Relaxed crystal structures

Na2MnCl4 (Pbam), relaxed in r2SCAN+U+rVV10:
{"group": "Pbam", "cell": {"a": 6.874, "b": 11.785, "c": 3.817}, "sites": [["Mn", "2a", 0, 0, 0], ["Na", "4h", 0.0861, 0.3196, 0.5], ["Cl", "4h", 0.2422, 0.0446, 0.5], ["Cl", "4g", 0.3775, 0.3009, 0]]}

MnCl2 (Pnnm), relaxed in r2SCAN+U+rVV10:
{"group": "Pnnm", "cell": {"a": 6.112, "b": 5.787, "c": 3.739}, "sites": [["Mn", "2a", 0, 0, 0], ["Cl", "4g", 0.3352, 0.2656, 0]]}

Mn2OCl2 (I4/mmm), relaxed in r2SCAN+U+rVV10:
{"group": "I4/mmm", "cell": {"a": 4.116, "c": 10.93}, "sites": [["Mn", "4c", 0, 0.5, 0], ["O", "2a", 0, 0, 0], ["Cl", "4e", 0, 0, 0.3468]]}

ZnMn3O2Cl4 (C2), relaxed in r2SCAN+U+rVV10:
{"group": "C2", "cell": {"a": 10.904, "b": 10.162, "c": 6.379, "beta": 91.93}, "sites": [["Zn", "4c", 0.8807, 0, 0.8578], ["Mn", "4c", 0.1298, 0.2491, 0.8877], ["Mn", "4c", 0.8629, 0.4889, 0.4069], ["Mn", "4c", 0.1117, 0.7416, 0.3509], ["O", "2a", 0, 0.1105, 0], ["O", "2b", 0, 0.6146, 0.5], ["O", "4c", 0.7598, 0.8744, 0.7545], ["Cl", "2a", 0, 0.4366, 0], ["Cl", "2a", 0, 0.7934, 0], ["Cl", "2b", 0, 0.942, 0.5], ["Cl", "2b", 0, 0.2908, 0.5], ["Cl", "4c", 0.7498, 0.5525, 0.7455], ["Cl", "4c", 0.7536, 0.1928, 0.7575]]}
